Relaxed structures: amorphous W70Al30

A learned potential made each cell by melting and quenching, and DFT then relaxed it at 0 K.

A cell of the glass, with its volume free (30 Al and 70 W atoms), relaxed in r2SCAN:
100
Lattice="11.6569 0 0 0 11.6569 0 0 0 11.6569" pbc="T T T"
W 3.794 6.405 0.057
W 7.44 9.123 0.075
Al 1.139 2.564 0.349
Al 0.984 7.279 0.302
Al 9.412 2.599 0.605
W 5.595 10.888 0.74
W 2.957 0.599 0.992
W 10.426 9.005 1.102
W 3.743 3.506 1.174
W 6.117 4.989 1.173
W 11.156 0.558 1.307
W 5.274 7.941 1.362
W 8.01 6.917 1.542
W 10.572 6.184 1.692
W 1.166 9.937 1.679
W 1.647 5.178 1.772
W 8.462 10.855 1.789
W 6.839 2.009 1.861
W 2.722 7.811 2.302
W 10.934 3.579 2.397
W 8.243 4.104 2.744
W 3.936 10.216 2.657
W 1.866 2.644 2.95
Al 4.209 5.785 2.858
W 6.722 9.195 3.019
W 9.264 1.35 3.075
Al 4.303 1.57 3.193
W 0.252 7.78 3.244
W 9.312 8.42 3.442
W 10.971 10.639 3.531
W 1.907 0.047 3.587
Al 6.261 0.04 3.568
Al 5.73 3.959 3.707
W 6.745 6.566 3.849
W 9.589 5.889 4.155
Al 4.528 8.09 4.307
W 11.602 1.659 4.413
W 0.463 4.916 4.359
Al 8.369 10.616 4.525
Al 7.431 2.246 4.714
W 2.027 9.289 4.699
W 3.128 4.066 4.75
Al 2.371 6.681 4.858
W 9.764 3.361 5.1
W 4.224 10.825 5.3
Al 2.954 1.519 5.559
Al 6.567 9.131 5.606
W 11.381 7.086 5.74
W 7.472 4.894 5.801
W 4.752 5.662 5.944
Al 10.533 9.607 5.917
W 9.503 0.609 5.961
Al 8.629 7.372 6.147
Al 0.802 11.381 6.075
W 5.349 2.793 6.174
W 1.075 3.211 6.249
W 6.791 0.471 6.65
W 3.589 8.064 7.004
W 10.521 4.94 7.069
W 8.119 2.939 7.38
W 1.773 5.663 7.375
Al 0.909 8.59 7.439
W 8.343 10.09 7.406
W 10.887 1.94 7.514
Al 6.24 7.128 7.536
W 4.271 0.44 7.643
W 3.329 3.341 7.773
W 5.384 9.737 7.818
Al 6.118 4.526 8.125
W 10.035 8.164 8.179
Al 1.681 1.042 8.264
W 11.149 10.936 8.29
W 2.513 10.173 8.632
Al 8.739 0.781 8.683
W 8.492 5.819 8.684
Al 4.127 5.996 8.746
Al 5.934 1.978 8.799
W 0.742 3.41 9.059
W 11.538 6.237 9.188
Al 7.596 8.455 9.229
W 9.791 3.542 9.539
W 2.317 7.54 9.544
W 6.677 10.999 9.633
W 5.008 8.603 10.147
W 0.243 9.035 10.222
Al 10.785 1.172 10.295
Al 3.018 2.175 10.263
W 7.371 3.425 10.343
W 9.419 10.265 10.29
Al 4.083 11.37 10.265
Al 4.841 4.179 10.49
W 2.237 4.888 10.488
W 6.617 6.416 10.624
Al 9.509 7.491 10.783
W 1.27 11.47 10.821
W 8.049 0.697 11.341
Al 11.472 4.632 11.422
W 5.387 1.771 11.471
W 8.935 5.062 11.552
W 3.002 9.324 11.634

A cell of the glass, with its volume free (30 Al and 70 W atoms), relaxed in r2SCAN:
100
Lattice="11.6772 0 0 0 11.6772 0 0 0 11.6772" pbc="T T T"
W 8.447 7.239 0.027
Al 5.919 8.214 0.2
W 7.902 9.928 0.244
Al 6.999 0.579 0.405
W 0.528 1.317 0.449
Al 5.583 3.498 0.386
W 10.004 2.64 0.511
Al 2.929 0.268 0.715
W 8.071 4.456 0.956
W 1.061 8.249 1.061
W 10.667 5.576 1.233
W 5.181 10.512 1.341
W 3.721 7.552 1.443
Al 10.131 8.761 1.54
W 6.02 6.076 1.603
W 9.492 11.573 1.677
W 0.6 3.681 1.939
W 3.488 4.32 1.901
W 0.333 10.743 1.853
W 4.953 1.557 2.088
Al 7.669 2.141 2.158
Al 2.76 9.772 2.506
Al 2.306 1.874 2.631
W 1.676 6.294 2.573
W 7.638 8.793 2.557
W 8.667 6.311 2.769
W 11.417 1.444 3.242
W 9.541 3.729 3.176
W 6.972 11.328 3.27
Al 6.7 4.266 3.404
W 5.087 8.822 3.475
Al 0.275 8.563 3.642
Al 4.222 5.973 3.73
W 3.937 0.127 3.948
W 11.183 5.829 3.986
Al 9.039 1.273 4.108
W 9.915 10.441 4.084
W 4.182 3.154 4.152
Al 1.849 4.413 4.348
Al 1.203 11.165 4.338
W 6.751 6.789 4.384
W 6.494 1.888 4.701
W 9.486 7.861 4.778
Al 1.878 7.028 5.1
Al 7.328 9.383 5.177
W 11.076 3.402 5.272
W 1.854 1.996 5.358
Al 3.168 9.473 5.432
W 8.817 5.352 5.56
W 10.893 0.442 5.896
Al 4.624 7.094 5.949
W 5.518 11.2 5.872
W 6.133 4.481 6.047
W 8.213 0.081 6.221
W 8.648 2.801 6.244
W 0.557 9.338 6.241
W 4.395 1.883 6.453
W 3.594 4.452 6.544
W 11.296 6.537 6.525
W 2.174 11.629 6.833
Al 7.343 7.246 6.884
W 9.685 9.397 6.898
W 1.146 4.359 7.118
W 4.857 9.133 7.601
Al 0.299 1.875 7.679
Al 10.291 4.322 7.71
W 2.443 7.054 7.658
W 6.661 1.597 7.821
W 7.299 10.013 7.865
W 7.673 4.412 8.223
Al 5.226 5.858 8.244
W 11.303 11.039 8.364
W 4.365 11.66 8.421
Al 2.688 2.358 8.495
W 11.635 8.278 8.53
Al 2.315 9.628 8.605
W 9.312 6.662 8.668
W 9.489 2.079 8.841
W 5.107 3.348 9.131
W 2.784 4.929 9.246
Al 0.259 5.689 9.152
W 6.97 7.906 9.419
W 7.97 0.132 9.616
W 4.31 7.756 9.77
Al 9.439 9.302 9.782
W 1.75 0.326 9.866
W 0.331 3.035 10.005
Al 5.742 10.248 10.241
Al 1.849 7.481 10.278
W 9.665 4.711 10.397
W 7.533 2.686 10.464
W 6.765 5.498 10.508
W 4.843 1.159 10.676
W 0.471 9.876 10.713
W 10.314 0.081 10.839
W 10.976 7.272 10.947
Al 4.173 5.532 11.318
W 3.3 9.645 11.258
W 2.898 2.889 11.401
Al 1.415 5.283 11.654

A cell of the glass, with its volume free (30 Al and 70 W atoms), relaxed in r2SCAN:
100
Lattice="11.6755 0 0 0 11.6755 0 0 0 11.6755" pbc="T T T"
W 7.326 9.834 0.011
W 11.644 0.885 0.08
Al 6.574 7.416 0.171
Al 5.611 2.331 0.42
W 2.435 11.016 0.37
W 3.852 6.646 0.627
W 6.005 4.971 1.04
W 0.323 3.298 1.072
W 1.895 8.595 1.209
Al 4.646 9.307 1.261
W 9.606 10.301 1.265
Al 10.067 5.183 1.401
W 7.964 3.349 1.505
W 3.353 3.688 1.596
W 11.122 7.819 1.616
Al 1.513 5.866 1.696
Al 9.685 1.459 1.809
W 4.272 0.689 2.029
Al 1.829 1.42 2.049
W 8.487 7.259 1.988
W 6.92 0.418 2.174
Al 0.342 10.769 2.165
W 5.817 7.213 2.743
Al 7.466 9.583 2.658
W 5.594 2.836 2.925
Al 3.299 7.724 3.164
W 2.84 10.516 3.215
Al 7.191 4.858 3.496
W 10.006 3.786 3.727
W 1.465 3.88 3.701
W 4.219 5.113 3.716
W 11.364 5.994 3.676
Al 0.731 8.684 3.695
W 11.566 1.786 3.799
W 9.908 11.422 3.755
W 9.763 8.7 3.955
W 5.168 9.752 4.013
Al 7.957 1.963 4.102
W 2.983 1.623 4.507
W 5.567 0.584 4.632
Al 9.032 6.232 4.818
W 7.226 8.145 4.787
Al 1.099 11.345 4.987
W 7.863 10.87 5.157
Al 4.721 7.501 5.267
W 5.573 3.341 5.399
Al 1.694 5.894 5.498
W 2.341 8.548 5.628
W 6.553 5.755 5.851
Al 3.538 10.869 5.949
W 9.742 1.421 6.089
W 2.953 3.662 6.11
Al 8.351 3.758 6.087
W 11.4 7.77 6.053
W 10.647 10.336 6.084
W 0.411 2.911 6.311
Al 10.745 5.186 6.419
W 7.119 1.414 6.844
W 8.838 8.13 6.856
W 5.973 10.241 6.891
W 4.585 1.318 7.095
W 3.909 5.877 7.075
W 1.939 1.049 7.256
Al 6.245 7.657 7.538
W 1.425 10.095 7.492
W 3.84 8.607 7.741
W 8.739 10.781 7.711
W 5.492 4.007 7.987
W 8.023 5.671 7.993
W 11.123 0.602 8.086
Al 1.414 7.491 8.094
W 1.019 4.902 8.357
W 9.855 3.763 8.505
W 2.959 3.005 8.741
Al 10.446 6.631 8.719
W 10.989 9.232 8.766
W 3.841 11.24 8.914
Al 8.728 1.461 8.989
W 7.956 8.505 9.341
W 6.772 11.238 9.26
Al 5.304 1.802 9.593
Al 3.325 6.518 9.623
W 0.404 2.563 9.689
Al 1.378 11.634 9.707
W 6.039 6.076 9.782
W 5.324 8.842 9.912
W 7.278 3.492 10.238
W 2.588 9.11 10.191
Al 9.472 10.836 10.265
W 4.498 4.168 10.623
Al 11.065 4.959 10.627
W 0.874 7.142 10.761
W 8.461 5.64 10.864
W 1.912 4.613 10.972
Al 9.739 2.82 11.099
W 2.859 1.904 11.237
W 9.645 7.979 11.171
W 0.006 9.819 11.322
W 5.162 11.487 11.414
W 7.772 0.905 11.452

A cell of the glass, with its volume free (30 Al and 70 W atoms), relaxed in r2SCAN:
100
Lattice="11.6944 0 0 0 11.6944 0 0 0 11.6944" pbc="T T T"
W 11.602 7.317 0.133
W 10.401 4.318 0.213
W 8.703 8.395 0.209
W 1.463 5.15 0.26
W 6.018 7.343 0.341
W 1.225 2.48 0.513
W 8.318 5.726 0.487
W 3.494 1.025 0.724
W 2.824 7.769 0.666
W 10.499 10.183 0.842
W 10.612 1.665 1.138
Al 4.388 10.003 1.198
W 4.091 5.616 1.315
Al 1.06 11.613 1.391
W 7.798 2.97 1.531
Al 8.525 0.315 1.706
W 7.156 9.785 1.802
W 5.1 2.95 1.887
W 0.697 8.969 2.109
Al 2.644 3.735 2.399
W 6.541 5.16 2.361
Al 10.631 6.801 2.561
Al 7.991 7.339 2.551
W 11.669 4.076 2.671
W 1.547 6.234 2.855
Al 5.456 7.659 2.859
Al 6.274 1.071 3.144
W 1.237 1.728 3.236
W 3.586 0.371 3.27
Al 9.065 4.733 3.269
W 3.008 8.511 3.34
W 9.603 9.264 3.306
W 10.785 11.653 3.326
W 9.197 2.056 3.745
W 4.157 5.461 3.839
W 5.293 10.147 3.758
Al 1.434 10.67 3.914
Al 8.02 11.275 4.187
W 6.745 3.504 4.467
W 4.104 2.624 4.599
W 0.121 8.35 4.607
W 7.265 8.771 4.749
W 1.81 4.049 4.94
Al 6.666 6.091 4.878
Al 9.27 7.056 4.972
W 11.385 5.557 5.107
W 11.353 2.229 5.508
W 2.244 6.82 5.475
W 4.748 7.842 5.484
Al 2.167 0.885 5.574
W 5.531 0.106 5.747
W 3.246 10.073 5.663
W 10.091 11.647 5.845
Al 9.307 3.949 6.072
W 7.888 1.596 6.155
W 4.491 4.899 6.218
Al 0.629 10.301 6.439
W 9.994 8.869 6.736
W 7.796 10.483 6.733
W 5.423 2.331 6.961
W 7.273 7.547 7.062
W 2.74 2.768 7.274
Al 7.093 4.757 7.307
W 11.672 4.061 7.434
W 0.497 7.585 7.486
W 9.606 6.36 7.638
Al 2.978 8.432 7.618
W 3.681 0.108 7.748
W 0.54 1.126 7.827
Al 2.353 5.583 7.775
W 5.477 9.563 7.893
Al 4.921 6.785 8.03
W 9.547 1.868 8.17
Al 10.229 10.955 8.363
W 6.637 0.101 8.807
W 4.769 4.239 8.767
W 1.428 10.253 8.85
Al 7.07 2.719 9.022
W 8.295 9.038 8.995
W 9.268 4.304 9.262
W 2.053 3.738 9.537
W 0.068 5.668 9.503
W 4.601 1.799 9.652
W 10.978 8.826 9.712
W 6.934 6.733 9.752
Al 1.765 7.627 9.906
Al 2.054 0.992 10.03
W 11.436 2.736 10.017
Al 4.267 8.471 10.117
Al 9.532 6.708 10.188
W 4.129 11.063 10.356
W 3.911 5.975 10.485
W 11.27 0.152 10.604
Al 8.88 2.106 10.849
W 6.393 9.724 10.806
W 8.715 11.061 10.756
Al 6.164 4.417 11.254
W 1.697 9.881 11.339
Al 3.638 3.519 11.506
Al 6.344 0.909 11.658
